Relaxed crystal structures

CsFe2P2 (I4/mmm), no spin, relaxed in r2SCAN:
{"group": "I4/mmm", "cell": {"a": 3.79, "c": 14.21}, "sites": [["Cs", "2a", 0, 0, 0], ["Fe", "4d", 0, 0.5, 0.25], ["P", "4e", 0, 0, 0.3242]]}

ThFe2P2 (P4/nmm), relaxed in r2SCAN:
{"group": "P4/nmm", "origin": 2, "cell": {"a": 4.024, "c": 9.471}, "sites": [["Th", "2c", 0.25, 0.25, 0.2669], ["Fe", "2a", 0.75, 0.25, 0], ["Fe", "2c", 0.25, 0.25, 0.6091], ["P", "2b", 0.75, 0.25, 0.5], ["P", "2c", 0.25, 0.25, 0.8512]]}

ThFe2P2 (P4/nmm), no spin, relaxed in r2SCAN:
{"group": "P4/nmm", "origin": 2, "cell": {"a": 4.013, "c": 9.076}, "sites": [["Th", "2c", 0.25, 0.25, 0.2543], ["Fe", "2a", 0.75, 0.25, 0], ["Fe", "2c", 0.25, 0.25, 0.6152], ["P", "2b", 0.75, 0.25, 0.5], ["P", "2c", 0.25, 0.25, 0.8727]]}

LaFe2P4 (I4/mmm), relaxed in r2SCAN:
{"group": "I4/mmm", "cell": {"a": 6.579, "c": 5.292}, "sites": [["La", "2a", 0, 0, 0], ["Fe", "4d", 0, 0.5, 0.25], ["P", "8j", 0.2543, 0.5, 0]]}

ThFeP2 (P4/nmm), relaxed in r2SCAN:
{"group": "P4/nmm", "origin": 2, "cell": {"a": 4.139, "c": 8.443}, "sites": [["Th", "2c", 0.25, 0.25, 0.2059], ["Fe", "2c", 0.25, 0.25, 0.6035], ["P", "2b", 0.75, 0.25, 0.5], ["P", "2c", 0.25, 0.25, 0.8633]]}

RbFe2P4 (I4/mmm), relaxed in r2SCAN:
{"group": "I4/mmm", "cell": {"a": 6.682, "c": 5.598}, "sites": [["Rb", "2a", 0, 0, 0], ["Fe", "4d", 0, 0.5, 0.25], ["P", "8j", 0.2543, 0.5, 0]]}

SrFe2P4 (I4/mmm), relaxed in r2SCAN:
{"group": "I4/mmm", "cell": {"a": 6.619, "c": 5.319}, "sites": [["Sr", "2a", 0, 0, 0], ["Fe", "4d", 0, 0.5, 0.25], ["P", "8j", 0.2545, 0.5, 0]]}

SrFe2P4 (I4/mmm), relaxed in PBE:
{"group": "I4/mmm", "cell": {"a": 6.647, "c": 5.353}, "sites": [["Sr", "2a", 0, 0, 0], ["Fe", "4d", 0, 0.5, 0.25], ["P", "8j", 0.2541, 0.5, 0]]}

CaFeP2 (Cccm), relaxed in r2SCAN:
{"group": "Cccm", "cell": {"a": 5.612, "b": 9.442, "c": 5.497}, "sites": [["Ca", "4f", 0.25, 0.75, 0], ["Fe", "4a", 0, 0, 0.25], ["P", "8l", 0.2407, 0.1228, 0]]}

ThFeP2 (Cccm), relaxed in r2SCAN:
{"group": "Cccm", "cell": {"a": 5.583, "b": 9.747, "c": 5.452}, "sites": [["Th", "4f", 0.25, 0.75, 0], ["Fe", "4a", 0, 0, 0.25], ["P", "8l", 0.2648, 0.1171, 0]]}

ThFeP2 (Cccm), no spin, relaxed in r2SCAN:
{"group": "Cccm", "cell": {"a": 5.522, "b": 9.579, "c": 5.392}, "sites": [["Th", "4f", 0.25, 0.75, 0], ["Fe", "4a", 0, 0, 0.25], ["P", "8l", 0.2609, 0.1044, 0]]}

CaFe2P4 (I4/mmm), relaxed in r2SCAN:
{"group": "I4/mmm", "cell": {"a": 6.655, "c": 5.128}, "sites": [["Ca", "2a", 0, 0, 0], ["Fe", "4d", 0, 0.5, 0.25], ["P", "8j", 0.2612, 0.5, 0]]}

CaFe2P4 (I4/mmm), no spin, relaxed in r2SCAN:
{"group": "I4/mmm", "cell": {"a": 6.571, "c": 5.197}, "sites": [["Ca", "2a", 0, 0, 0], ["Fe", "4d", 0, 0.5, 0.25], ["P", "8j", 0.2564, 0.5, 0]]}
